Relaxed structures from a DFT study of an adatom of C on free-standing monolayer 1T-HfS2

They can include metastable forms and reference structures, such as a clean host or a free molecule. Learned potentials proposed many of the starting structures, and made any amorphous part.

A slab (CHf36S72, charge -1, net moment 1 μB), relaxed in HSE06:
109
Lattice="21.8967 0 0 -10.9484 18.9631 0 0 0 19" pbc="T T F"
S 9.123 13.677 7.544
S 5.465 7.36 7.624
S 9.124 7.351 7.6
S 12.783 7.359 7.621
S 3.634 10.542 7.625
S 7.287 10.529 7.579
S 10.96 10.528 7.577
S 14.615 10.542 7.622
S 5.449 13.725 7.627
S 12.799 13.726 7.624
S 5.45 1.03 7.73
S 9.124 1.031 7.707
S 12.798 1.029 7.73
S -0.029 4.183 7.738
S 3.639 4.19 7.69
S 7.292 4.184 7.663
S 10.956 4.183 7.662
S 14.608 4.189 7.688
S 18.277 4.183 7.737
S -1.824 7.363 7.68
S 1.811 7.364 7.657
S 16.438 7.364 7.654
S -3.642 10.544 7.656
S -0.005 10.544 7.658
S -5.461 13.717 7.674
S -1.824 13.711 7.684
S 1.814 13.717 7.677
S -7.287 16.88 7.728
S -3.65 16.858 7.715
S 0.002 16.858 7.716
S 3.638 16.88 7.729
S 7.212 16.968 7.685
S 11.035 16.968 7.683
S 1.742 0.984 7.849
S 16.507 0.983 7.849
S 20.072 0.998 7.959
Hf 9.124 15.917 8.939
Hf 10.952 6.324 9.049
Hf 5.482 9.49 9.034
Hf 9.124 9.494 8.995
Hf 12.767 9.49 9.03
Hf 7.321 12.679 9.002
Hf 10.927 12.679 9
Hf 1.808 3.126 9.149
Hf 16.441 3.125 9.147
Hf 5.466 3.157 9.125
Hf 9.124 3.158 9.106
Hf 12.782 3.158 9.124
Hf 0.003 6.311 9.127
Hf 3.643 6.313 9.084
Hf 7.297 6.324 9.051
Hf 14.606 6.313 9.081
Hf 18.245 6.311 9.126
Hf -1.824 9.476 9.092
Hf 1.829 9.478 9.077
Hf 16.419 9.478 9.074
Hf -3.651 12.643 9.104
Hf 0.003 12.643 9.106
Hf 3.657 12.642 9.079
Hf 14.592 12.641 9.075
Hf -5.487 15.804 9.149
Hf -1.824 15.802 9.144
Hf 5.502 15.793 9.113
Hf 12.746 15.792 9.112
Hf 3.619 0 9.194
Hf 14.629 0 9.193
Hf 1.838 15.805 9.151
Hf -3.657 18.958 9.152
Hf 0.009 18.958 9.153
Hf 20.072 3.148 9.251
Hf 7.376 18.869 9.482
Hf 10.873 18.87 9.477
C 9.126 17.588 10.214
S 9.125 11.588 10.435
S 5.488 5.29 10.519
S 9.125 5.29 10.5
S 12.761 5.291 10.518
S 16.401 5.305 10.548
S -3.658 8.449 10.528
S 0.009 8.449 10.529
S 3.667 8.442 10.494
S 7.313 8.442 10.461
S 10.936 8.442 10.459
S 14.581 8.442 10.49
S -5.485 11.58 10.515
S -1.825 11.583 10.533
S 1.836 11.58 10.518
S 5.501 11.585 10.464
S 12.748 11.584 10.461
S -7.306 14.714 10.543
S 3.657 14.714 10.546
S 7.342 14.725 10.465
S 10.908 14.723 10.463
S 3.67 2.124 10.598
S 7.306 2.121 10.56
S 10.942 2.121 10.56
S 14.578 2.125 10.597
S -1.825 5.334 10.597
S 1.847 5.304 10.55
S -3.647 14.73 10.565
S -0.002 14.73 10.566
S -5.459 17.896 10.6
S -1.824 17.905 10.583
S 1.81 17.897 10.601
S 0.056 2.237 10.697
S 18.191 2.24 10.697
S -9.072 17.821 10.689
S 5.423 17.821 10.691
S 9.119 18.699 11.456

A slab (CHf36S72, charge -1, net moment 1 μB), relaxed in HSE06:
109
Lattice="21.8967 0 0 -10.9484 18.9631 0 0 0 19" pbc="T T F"
S 5.537 1.074 7.72
S 3.699 4.258 7.721
S 7.257 16.831 7.738
S 1.794 1.036 7.768
S 9.143 1.06 7.792
S 12.768 1.075 7.812
S 16.391 1.095 7.83
S 20.028 1.098 7.83
S 7.355 4.246 7.762
S 10.993 4.242 7.824
S 1.79 7.362 7.848
S 5.489 7.388 7.794
S 9.171 7.399 7.825
S 3.626 10.513 7.821
S 7.315 10.519 7.815
S 9.144 13.646 7.831
S 1.784 13.671 7.825
S 5.452 13.661 7.782
S -3.677 16.831 7.846
S -0.03 16.845 7.819
S 10.965 16.795 7.83
S 3.61 16.853 7.781
S -0.044 4.191 7.909
S 14.64 4.237 7.907
S 12.822 7.402 7.917
S -0.039 10.51 7.885
S 10.99 10.559 7.909
S -1.865 13.672 7.884
S -7.34 16.829 7.907
S 18.298 4.186 7.967
S -1.838 7.348 7.954
S 16.458 7.37 7.969
S -3.664 10.526 7.956
S 14.612 10.567 7.969
S -5.503 13.696 7.953
S 12.774 13.753 7.968
Hf 3.696 0.08 9.11
Hf 1.918 3.159 9.111
Hf 7.318 0.01 9.23
Hf 10.953 0.003 9.238
Hf 5.53 3.192 9.174
Hf 9.151 3.171 9.221
Hf 3.668 6.331 9.232
Hf 7.322 6.338 9.222
Hf 5.48 9.483 9.241
Hf 3.634 12.628 9.238
Hf 7.288 12.639 9.24
Hf 1.805 15.795 9.237
Hf 5.442 15.784 9.196
Hf 9.076 15.795 9.199
Hf 7.269 18.925 9.198
Hf 3.641 18.954 9.238
Hf 12.787 3.162 9.284
Hf 10.965 6.33 9.294
Hf 1.82 9.466 9.284
Hf 9.132 9.492 9.286
Hf -0.016 12.632 9.301
Hf -5.495 15.839 9.349
Hf -1.84 15.805 9.282
Hf 10.855 18.908 9.271
Hf 16.436 3.141 9.354
Hf 20.086 3.074 9.394
Hf -3.627 6.291 9.42
Hf 0.022 6.284 9.351
Hf 14.611 6.317 9.37
Hf -5.474 9.481 9.403
Hf -1.826 9.463 9.372
Hf 12.777 9.494 9.371
Hf -3.666 12.649 9.371
Hf -7.313 12.676 9.419
Hf 10.939 12.663 9.356
Hf 12.705 15.857 9.394
S 3.707 2.139 10.591
S 7.308 2.132 10.645
S 5.501 5.261 10.646
S 8.953 17.811 10.649
S 10.938 2.102 10.682
S 14.58 2.066 10.731
S 1.897 5.212 10.671
S 9.117 5.262 10.677
S 3.667 8.412 10.691
S 7.29 8.42 10.684
S 1.831 11.582 10.71
S 5.456 11.58 10.673
S 9.08 11.593 10.732
S 3.635 14.74 10.657
S 7.249 14.736 10.652
S -0.002 14.758 10.709
S -1.829 17.932 10.688
S 1.809 17.898 10.671
S 5.438 17.873 10.651
S -5.485 17.998 10.669
S 0.273 2.034 10.816
S 18.243 2.019 10.763
S -1.775 5.207 10.819
S 12.758 5.249 10.755
S 16.421 5.233 10.814
S -3.636 8.419 10.835
S 0.032 8.41 10.766
S 10.925 8.423 10.756
S 14.589 8.422 10.816
S -5.475 11.604 10.835
S -1.815 11.594 10.779
S 12.743 11.603 10.814
S -7.325 14.821 10.818
S -3.648 14.785 10.764
S 10.871 14.789 10.763
S -9.049 18.181 10.815
C 0.49 0.281 11.28

A slab (CHf36S72), relaxed in HSE06:
109
Lattice="21.8967 0 0 -10.9484 18.9631 0 0 0 19" pbc="T T F"
S 19.981 1.115 7.823
S 12.766 1.049 7.88
S 1.881 1.147 7.867
S 5.49 1.076 7.893
S 9.128 1.061 7.881
S 16.382 1.067 7.873
S 7.295 4.245 7.919
S 10.922 4.241 7.884
S 14.539 4.263 7.857
S 9.106 7.404 7.938
S 12.758 7.403 7.901
S 16.461 7.37 7.946
S 10.935 10.547 7.938
S 14.611 10.528 7.921
S 9.116 13.613 7.86
S -5.452 13.686 7.899
S -1.807 13.674 7.935
S 12.766 13.683 7.905
S 0.013 16.845 7.907
S -7.288 16.871 7.867
S -3.635 16.85 7.889
S 3.664 16.852 7.93
S 10.9 16.901 7.917
S 3.662 4.248 7.971
S 18.299 4.206 7.992
S -1.791 7.342 8.03
S 1.803 7.35 8.035
S 5.461 7.392 7.979
S -3.617 10.514 7.959
S 0.004 10.511 7.994
S 3.643 10.528 7.994
S 7.291 10.554 7.979
S 1.83 13.683 7.953
S 5.486 13.693 7.977
S 7.335 16.913 7.982
S -0.021 4.154 8.105
Hf 0.026 0.149 9.238
Hf 9.148 15.62 9.151
Hf 3.67 0.004 9.325
Hf 7.308 0.003 9.312
Hf 10.942 0.009 9.321
Hf 18.198 0.105 9.327
Hf 9.133 3.168 9.324
Hf 12.771 3.174 9.307
Hf 16.417 3.205 9.255
Hf 10.946 6.325 9.34
Hf 14.599 6.326 9.327
Hf 12.793 9.468 9.346
Hf -7.28 12.66 9.321
Hf -5.467 15.803 9.316
Hf -1.819 15.801 9.34
Hf -9.125 15.856 9.292
Hf 14.57 0.033 9.354
Hf 1.88 3.17 9.39
Hf 5.503 3.162 9.363
Hf 3.649 6.328 9.443
Hf 7.305 6.324 9.386
Hf 18.257 6.277 9.43
Hf -5.461 9.473 9.368
Hf -1.823 9.453 9.439
Hf 1.813 9.469 9.436
Hf 5.465 9.469 9.414
Hf 9.129 9.481 9.4
Hf -3.639 12.632 9.369
Hf -0.001 12.635 9.401
Hf 7.26 12.608 9.44
Hf 11.008 12.605 9.384
Hf 3.636 12.654 9.395
Hf 1.829 15.813 9.359
Hf 5.479 15.835 9.381
Hf -0.012 6.269 9.509
Hf 20.075 3.006 9.588
C 20.724 1.304 10.681
S 10.94 2.112 10.749
S 14.541 2.131 10.742
S -7.307 14.769 10.738
S 10.911 14.8 10.726
S -9.115 17.914 10.71
S -5.462 17.908 10.747
S 3.717 2.081 10.8
S 7.325 2.095 10.768
S 17.981 2.134 10.817
S 5.506 5.256 10.827
S 9.14 5.263 10.785
S 12.764 5.272 10.757
S 16.364 5.264 10.785
S -3.672 8.428 10.843
S 7.311 8.431 10.833
S 10.965 8.429 10.795
S 14.587 8.432 10.786
S -5.482 11.601 10.784
S -1.831 11.603 10.832
S 1.829 11.605 10.845
S 9.147 11.605 10.819
S 12.797 11.603 10.794
S -3.655 14.764 10.77
S 0 14.768 10.796
S 3.659 14.774 10.812
S 7.385 14.809 10.768
S -1.824 17.916 10.757
S 1.811 17.924 10.777
S 5.474 17.938 10.78
S -1.845 5.237 10.92
S 1.872 5.252 10.892
S 0.002 8.433 10.892
S 3.665 8.441 10.87
S 5.472 11.605 10.858
S 9.199 18.655 11.104
S 0.411 1.959 11.177

A slab (CHf36S72, charge -2), relaxed in HSE06:
109
Lattice="21.8967 0 0 -10.9484 18.9631 0 0 0 19" pbc="T T F"
S 1.873 1.082 7.541
S 5.508 1.054 7.563
S 9.158 1.056 7.607
S -0.033 4.227 7.627
S 3.666 4.243 7.562
S 7.337 4.236 7.576
S 10.996 4.231 7.641
S 1.817 7.395 7.615
S 5.494 7.403 7.605
S 9.162 7.407 7.64
S -7.304 16.821 7.627
S -3.635 16.84 7.616
S 12.814 1.057 7.681
S 19.95 1.077 7.718
S 14.653 4.208 7.722
S 18.24 4.215 7.736
S -1.839 7.379 7.675
S 12.811 7.396 7.693
S 16.439 7.379 7.711
S -3.651 10.534 7.68
S -0.002 10.544 7.655
S 14.61 10.547 7.71
S 3.658 10.566 7.653
S 7.323 10.57 7.679
S 10.971 10.586 7.72
S -5.477 13.681 7.675
S -1.818 13.69 7.655
S 1.844 13.707 7.688
S 12.771 13.689 7.735
S 10.908 16.739 7.717
S 0.03 16.848 7.654
S 5.486 13.755 7.761
S 3.706 16.838 7.761
S 16.542 1.01 7.854
S 9.146 13.823 7.854
S 7.324 16.871 7.98
Hf 3.6 0.012 8.992
Hf 7.295 0.008 9.018
Hf 1.811 3.111 8.992
Hf 5.474 3.161 8.972
Hf 9.138 3.162 9.026
Hf 3.655 6.313 9.017
Hf 7.307 6.333 9.025
Hf 10.828 18.894 9.008
Hf 10.977 0.003 9.073
Hf -1.789 3.119 9.139
Hf 12.802 3.156 9.105
Hf 0.017 6.308 9.077
Hf 10.967 6.332 9.082
Hf 14.625 6.316 9.142
Hf -5.465 9.487 9.14
Hf -1.813 9.48 9.104
Hf 1.842 9.485 9.072
Hf 5.491 9.505 9.072
Hf 9.134 9.509 9.103
Hf 12.782 9.508 9.141
Hf -3.645 12.653 9.104
Hf 0.016 12.652 9.096
Hf 3.676 12.655 9.139
Hf 7.338 12.704 9.149
Hf -5.477 15.823 9.077
Hf -1.814 15.816 9.074
Hf 1.849 15.819 9.14
Hf -9.141 15.854 9.137
Hf 14.67 0.003 9.15
Hf 16.468 3.11 9.193
Hf -3.63 6.302 9.155
Hf -7.305 12.668 9.154
Hf 10.927 12.706 9.192
Hf 5.509 15.823 9.322
Hf 9.153 16.003 9.538
Hf 7.486 18.89 9.537
C 9.468 18.109 10.269
S 3.679 2.124 10.427
S 7.298 2.125 10.441
S 5.49 5.259 10.44
S 0.077 2.137 10.491
S 10.934 2.119 10.502
S 1.865 5.264 10.456
S 9.119 5.266 10.476
S 12.766 5.273 10.543
S 0.025 8.429 10.514
S 3.661 8.411 10.482
S 7.302 8.41 10.501
S 10.95 8.42 10.542
S -1.813 11.595 10.532
S 1.815 11.569 10.532
S -0.022 14.75 10.533
S -3.636 14.769 10.514
S -5.457 17.946 10.456
S -1.834 17.928 10.483
S -9.059 17.961 10.49
S 14.578 2.127 10.594
S -1.777 5.297 10.553
S 16.433 5.293 10.597
S -3.625 8.448 10.564
S 14.61 8.435 10.573
S 5.461 11.544 10.551
S -5.445 11.6 10.563
S 9.131 11.562 10.592
S 12.8 11.586 10.596
S 3.577 14.707 10.625
S -7.25 14.775 10.552
S 1.78 17.92 10.552
S 18.305 2.204 10.705
S 7.207 14.604 10.735
S 11.062 14.751 10.704
S 5.301 17.902 10.736
S 8.399 17.493 11.459

A slab (CHf36S72, charge -2), relaxed in HSE06:
109
Lattice="21.8967 0 0 -10.9484 18.9631 0 0 0 19" pbc="T T F"
S 5.531 1.073 7.713
S 3.694 4.255 7.713
S 7.258 16.832 7.725
S 1.8 1.041 7.764
S 9.14 1.062 7.789
S 12.763 1.074 7.797
S 16.39 1.094 7.812
S 20.031 1.094 7.806
S 7.352 4.246 7.761
S 10.987 4.241 7.809
S 1.792 7.362 7.834
S 5.488 7.386 7.789
S 9.165 7.397 7.811
S 3.626 10.514 7.811
S 7.311 10.518 7.797
S 1.784 13.673 7.815
S 5.45 13.662 7.766
S 9.142 13.65 7.814
S -3.677 16.836 7.831
S -0.031 16.848 7.811
S 10.962 16.801 7.805
S 3.608 16.853 7.764
S -0.036 4.194 7.894
S 14.635 4.237 7.889
S 18.296 4.187 7.936
S -1.837 7.349 7.934
S 12.818 7.402 7.898
S 16.455 7.37 7.942
S -3.663 10.528 7.935
S -0.038 10.512 7.866
S 10.986 10.558 7.889
S 14.609 10.568 7.94
S -5.503 13.699 7.934
S -1.864 13.676 7.867
S 12.774 13.754 7.937
S -7.334 16.836 7.892
Hf 3.691 0.078 9.119
Hf 1.914 3.158 9.12
Hf 7.312 0.013 9.226
Hf 10.95 0.005 9.232
Hf 5.525 3.189 9.174
Hf 9.146 3.171 9.218
Hf 3.667 6.327 9.228
Hf 7.318 6.336 9.218
Hf 5.479 9.482 9.233
Hf 3.634 12.629 9.229
Hf 7.288 12.639 9.226
Hf 1.804 15.797 9.229
Hf 5.443 15.786 9.184
Hf 9.078 15.798 9.19
Hf 7.27 18.927 9.185
Hf 3.64 18.956 9.225
Hf 16.433 3.141 9.332
Hf 12.783 3.162 9.271
Hf 0.019 6.283 9.335
Hf 10.961 6.33 9.281
Hf 14.607 6.317 9.349
Hf 1.82 9.465 9.274
Hf 9.13 9.491 9.272
Hf 12.773 9.495 9.349
Hf -0.017 12.634 9.289
Hf 10.937 12.665 9.333
Hf -5.5 15.84 9.334
Hf -1.844 15.809 9.274
Hf 10.857 18.91 9.262
Hf 20.082 3.075 9.366
Hf -3.63 6.292 9.397
Hf -1.828 9.463 9.353
Hf 16.419 9.482 9.38
Hf -7.316 12.679 9.396
Hf -3.668 12.651 9.353
Hf 12.704 15.859 9.368
S 3.702 2.139 10.596
S 3.633 14.741 10.646
S 7.248 14.736 10.645
S 8.951 17.813 10.636
S 5.437 17.874 10.643
S 18.239 2.022 10.742
S 7.306 2.131 10.652
S 10.938 2.101 10.676
S 14.58 2.067 10.721
S 1.889 5.217 10.667
S 5.498 5.263 10.651
S 9.116 5.264 10.673
S 12.758 5.25 10.746
S 3.664 8.413 10.689
S 7.288 8.423 10.676
S 10.925 8.425 10.747
S 1.828 11.582 10.703
S 5.455 11.582 10.662
S 9.08 11.595 10.72
S -0.005 14.757 10.704
S 10.871 14.785 10.744
S -1.831 17.931 10.688
S 1.808 17.898 10.662
S -5.487 17.993 10.667
S 0.26 2.03 10.811
S -1.781 5.204 10.803
S 16.418 5.232 10.792
S -3.64 8.418 10.818
S 0.025 8.41 10.751
S 14.586 8.423 10.795
S -5.48 11.604 10.817
S -1.82 11.592 10.763
S 12.74 11.605 10.792
S -7.332 14.82 10.806
S -3.654 14.782 10.751
S -9.059 18.175 10.807
C 0.475 0.272 11.287

A slab (CHf36S72, charge +2), relaxed in rev-vdW-DF2:
109
Lattice="21.7761 0 0 -10.888 18.8586 0 0 0 19" pbc="T T F"
S 2.041 1.253 7.763
S 10.838 16.487 7.763
S -7.198 16.743 7.916
S 19.925 1.086 7.99
S 16.247 1.111 8.107
S 5.551 1.151 8.061
S -0.007 4.188 8.138
S 18.063 4.26 8.107
S 12.682 13.5 8.064
S -5.424 13.571 8.072
S -1.776 13.613 8.148
S -3.563 16.794 8.071
S 7.272 16.796 8.138
S 9.111 1.113 8.181
S 12.695 1.092 8.2
S 14.456 4.244 8.197
S 3.687 4.28 8.178
S -1.819 7.344 8.183
S 16.305 7.345 8.201
S 14.494 10.437 8.183
S -3.623 10.457 8.17
S 0.029 10.474 8.213
S 9.041 13.548 8.179
S 1.846 13.62 8.213
S 0.035 16.791 8.169
S 3.634 16.787 8.183
S 10.865 4.244 8.261
S 7.272 4.257 8.265
S 1.85 7.346 8.251
S 5.451 7.357 8.326
S 9.054 7.363 8.328
S 12.661 7.354 8.262
S 3.658 10.477 8.29
S 7.258 10.484 8.327
S 10.853 10.457 8.267
S 5.467 13.608 8.252
Hf -10.638 18.73 8.641
Hf 3.726 0.005 9.336
Hf -9.016 15.655 9.339
Hf 18.024 0.087 9.442
Hf 19.84 3.232 9.442
Hf -5.404 15.709 9.423
Hf 1.914 3.206 9.467
Hf 9.082 15.622 9.465
Hf 7.291 0.007 9.552
Hf 10.878 0.015 9.635
Hf 14.461 0.018 9.642
Hf 16.254 3.205 9.62
Hf -0.01 6.306 9.613
Hf -3.658 6.351 9.642
Hf -1.807 9.45 9.635
Hf -5.448 9.456 9.638
Hf -7.234 12.566 9.555
Hf -3.609 12.58 9.573
Hf 0.008 12.585 9.647
Hf -1.797 15.72 9.572
Hf 1.816 15.724 9.634
Hf 5.436 15.739 9.614
Hf 5.49 3.157 9.663
Hf 9.08 3.166 9.704
Hf 12.672 3.175 9.684
Hf 14.489 6.322 9.685
Hf 1.81 9.448 9.702
Hf 12.701 9.437 9.707
Hf 3.625 12.592 9.702
Hf 10.913 12.551 9.665
Hf 3.638 6.329 9.761
Hf 7.261 6.307 9.789
Hf 10.874 6.311 9.76
Hf 5.444 9.446 9.78
Hf 9.071 9.441 9.79
Hf 7.24 12.568 9.762
C 21.111 0.402 10.514
S -9.184 17.892 10.549
S 3.554 2.006 10.929
S 18.13 2.122 10.942
S -7.275 14.746 10.89
S 10.94 14.803 10.93
S -5.505 17.812 10.888
S -1.824 5.175 11.02
S -5.441 11.571 11.043
S -3.665 14.706 10.974
S -1.838 17.811 11.04
S 5.509 17.876 11.02
S 7.234 2.052 11.09
S 10.885 2.087 11.126
S 14.523 2.111 11.092
S 1.765 5.13 11.062
S 16.336 5.251 11.092
S -3.627 8.394 11.094
S -0.025 8.356 11.103
S 14.538 8.414 11.129
S -1.831 11.546 11.07
S 1.798 11.551 11.135
S 12.742 11.593 11.093
S -0.012 14.696 11.069
S 3.654 14.728 11.103
S 7.342 14.789 11.062
S 1.819 17.828 11.092
S -0.228 1.937 11.163
S 5.42 5.196 11.175
S 9.076 5.227 11.201
S 12.718 5.246 11.159
S 3.597 8.389 11.202
S 7.254 8.401 11.237
S 10.914 8.41 11.203
S 5.436 11.573 11.202
S 9.112 11.592 11.177
S 9.116 18.107 11.158

A slab (CHf36S72, charge +1, net moment 1 μB), relaxed in r2SCAN+rVV10:
109
Lattice="21.7999 0 0 -10.8999 18.8793 0 0 0 19" pbc="T T F"
S 19.814 1.123 7.632
S 10.833 16.621 7.629
S 1.878 1.243 7.82
S 9.043 13.475 7.842
S 12.699 13.561 7.841
S -7.233 16.801 7.785
S 5.475 1.126 7.943
S 16.278 1.084 7.903
S 14.481 4.221 7.941
S 16.353 7.334 7.945
S -3.609 10.471 7.939
S 14.523 10.454 7.921
S -5.428 13.617 7.865
S -1.788 13.635 7.945
S -3.6 16.809 7.901
S 7.285 16.82 7.936
S 9.093 1.083 7.984
S 12.711 1.058 7.984
S 10.87 4.21 8.015
S 18.203 4.183 7.962
S -1.773 7.327 7.988
S 12.681 7.338 7.978
S 0.024 10.479 8.006
S 10.868 10.45 7.978
S 1.834 13.636 7.996
S 5.455 13.617 8.01
S 0.021 16.798 7.969
S 3.641 16.795 7.979
S 0.039 4.155 8.059
S 3.636 4.249 8.095
S 7.248 4.225 8.064
S 1.837 7.328 8.081
S 5.446 7.344 8.103
S 9.054 7.338 8.062
S 3.647 10.476 8.06
S 7.251 10.467 8.056
Hf 10.89 18.858 8.694
Hf 9.093 15.503 9.071
Hf 18.112 0.094 9.244
Hf -9.065 15.725 9.17
Hf 16.349 3.193 9.33
Hf -7.245 12.579 9.289
Hf -5.44 15.732 9.266
Hf -7.266 18.871 9.271
Hf 7.264 0.003 9.368
Hf 10.891 0.009 9.42
Hf 14.509 0.025 9.432
Hf 20.05 3.025 9.418
Hf 12.716 3.159 9.428
Hf -3.617 6.262 9.382
Hf 14.538 6.298 9.387
Hf -5.435 9.428 9.366
Hf -1.825 9.437 9.42
Hf 12.735 9.415 9.397
Hf 10.954 12.523 9.376
Hf -3.627 12.585 9.351
Hf -0.003 12.59 9.421
Hf 3.617 12.599 9.449
Hf -1.811 15.736 9.373
Hf 1.82 15.745 9.416
Hf 5.453 15.749 9.395
Hf 5.477 3.148 9.5
Hf 1.876 3.215 9.495
Hf 9.092 3.152 9.466
Hf -0.028 6.296 9.49
Hf 7.272 6.295 9.541
Hf 10.899 6.292 9.468
Hf 1.803 9.446 9.477
Hf 5.441 9.43 9.521
Hf 9.087 9.427 9.493
Hf 7.224 12.536 9.483
Hf 3.637 6.326 9.563
C 21.073 1.157 10.403
S -9.23 17.874 10.46
S 10.87 14.771 10.644
S -7.314 14.725 10.672
S -5.506 17.811 10.732
S 3.605 2.005 10.846
S 14.545 2.119 10.831
S 18.092 2.115 10.774
S -1.848 5.21 10.843
S 16.344 5.248 10.814
S -3.649 8.389 10.823
S 14.546 8.404 10.826
S -5.466 11.561 10.771
S -1.841 11.553 10.832
S 12.746 11.572 10.8
S -3.673 14.7 10.762
S -0.011 14.702 10.838
S 7.385 14.757 10.754
S -1.841 17.825 10.823
S 5.533 17.872 10.785
S 9.344 18.528 10.832
S 7.264 2.054 10.885
S 10.905 2.091 10.875
S 9.105 5.234 10.93
S 12.74 5.252 10.864
S -0.027 8.398 10.9
S 10.933 8.405 10.889
S 1.804 11.565 10.89
S 5.447 11.573 10.93
S 9.123 11.576 10.865
S 3.663 14.722 10.859
S 1.822 17.839 10.859
S 1.802 5.245 10.961
S 5.455 5.225 10.967
S 3.618 8.425 10.968
S 7.278 8.409 10.956
S -0.017 2.375 11.371

A slab (CHf36S72, charge +1, net moment 1 μB), relaxed in rev-vdW-DF2:
109
Lattice="21.7761 0 0 -10.888 18.8586 0 0 0 19" pbc="T T F"
S 1.9 1.113 7.502
S 5.478 1.069 7.616
S 19.861 1.094 7.555
S 0.007 4.218 7.605
S 3.657 4.219 7.632
S -1.817 7.345 7.648
S 9.079 13.539 7.648
S -5.437 13.617 7.629
S -1.8 13.626 7.641
S 10.842 16.716 7.59
S -7.257 16.752 7.592
S -3.612 16.773 7.624
S 9.097 1.068 7.658
S 12.723 1.069 7.682
S 16.391 1.056 7.726
S 7.283 4.213 7.676
S 10.908 4.206 7.703
S 14.529 4.194 7.707
S 18.113 4.21 7.66
S 1.838 7.346 7.656
S 5.468 7.343 7.691
S 9.089 7.343 7.721
S 12.707 7.334 7.708
S 16.327 7.336 7.682
S -3.626 10.478 7.652
S 0.015 10.484 7.652
S 3.658 10.48 7.684
S 7.279 10.474 7.722
S 10.889 10.471 7.718
S 14.513 10.466 7.677
S 1.838 13.631 7.66
S 5.479 13.622 7.707
S 12.688 13.596 7.664
S 0.024 16.777 7.652
S 3.665 16.774 7.676
S 7.31 16.82 7.779
Hf 0.019 0.065 8.793
Hf 3.635 0.005 9.027
Hf -1.8 3.172 9.029
Hf 1.836 3.162 9.04
Hf 9.098 15.526 8.981
Hf 7.266 0.009 9.081
Hf 10.893 0.007 9.114
Hf 14.516 0.017 9.124
Hf 5.459 3.142 9.091
Hf 9.083 3.142 9.129
Hf -3.616 6.303 9.115
Hf 0.006 6.304 9.079
Hf 3.638 6.287 9.12
Hf -5.426 9.439 9.117
Hf -1.805 9.441 9.099
Hf 1.817 9.436 9.106
Hf -7.23 12.581 9.084
Hf -3.614 12.581 9.089
Hf 0.005 12.582 9.097
Hf 3.619 12.578 9.115
Hf -9.041 15.729 9.07
Hf -5.424 15.728 9.059
Hf -1.804 15.726 9.086
Hf 1.818 15.729 9.113
Hf 5.438 15.714 9.142
Hf 18.148 0.052 9.218
Hf 12.708 3.151 9.161
Hf 16.334 3.171 9.161
Hf 7.269 6.277 9.158
Hf 10.895 6.28 9.172
Hf 14.531 6.292 9.153
Hf 5.44 9.405 9.154
Hf 9.086 9.409 9.191
Hf 12.729 9.408 9.152
Hf 7.23 12.508 9.194
Hf 10.952 12.515 9.179
C 9.372 18.104 10.219
S -0.009 2.016 10.431
S -9.122 17.863 10.413
S 3.612 2.084 10.498
S -1.789 5.228 10.528
S 1.806 5.21 10.529
S 0.006 8.381 10.547
S -5.43 11.547 10.549
S -1.807 11.538 10.545
S -7.256 14.696 10.521
S -3.632 14.685 10.526
S 0.004 14.677 10.546
S 10.879 14.715 10.534
S -5.461 17.821 10.501
S -1.817 17.813 10.541
S 7.252 2.087 10.552
S 10.89 2.088 10.584
S 14.532 2.096 10.597
S 18.208 2.136 10.596
S 5.437 5.222 10.571
S 9.078 5.227 10.603
S 12.722 5.242 10.61
S 16.36 5.257 10.598
S -3.61 8.395 10.562
S 3.619 8.376 10.579
S 7.255 8.376 10.615
S 10.913 8.383 10.62
S 14.544 8.395 10.596
S 1.814 11.533 10.559
S 5.429 11.526 10.609
S 9.093 11.531 10.617
S 12.746 11.539 10.599
S 3.634 14.674 10.577
S 7.307 14.682 10.574
S 1.82 17.814 10.565
S 5.411 17.812 10.601
S 8.591 17.588 11.498
